Relaxed surfaces of Li2CuAs (P63/mmc)

Miller indices refer to the conventional cell with roughly a = 4.1 Å, c = 7.9 Å. A slab's termination, or an adsorbate's site, needn't be the most stable one. Unless it was free, the lattice is the bulk crystal's, which may come from another functional.

A (0001) slab with Cl added as an adsorbate (As6ClCu6Li12), relaxed in RPBE with the first 12 atoms held:
25
Lattice="0 7.3401 0 -6.3567 3.67 0 0 0 20.8325" pbc="T T F"
Li -2.119 1.223 5.943
Li -4.238 4.893 5.943
Li 0 4.893 5.943
As -4.238 2.447 7.09
As 0 2.447 7.09
As -2.119 6.117 7.09
Cu 0 0 7.191
Cu -2.119 3.67 7.191
Cu -4.238 7.34 7.191
Li -2.119 1.223 8.522
Li -4.238 4.893 8.522
Li 0 4.893 8.522
Li -0.022 2.459 9.98
Li -2.097 6.129 9.98
Li -4.238 9.761 9.98
As -4.238 4.893 11.019
Cu -2.096 3.657 11.159
Cu -0.023 7.327 11.159
Cu -4.238 7.367 11.159
As -2.119 1.223 11.331
As 0 4.893 11.331
Li -4.238 3.059 12.971
Li -5.826 5.81 12.971
Li -2.649 5.81 12.971
Cl -4.238 4.893 14.557
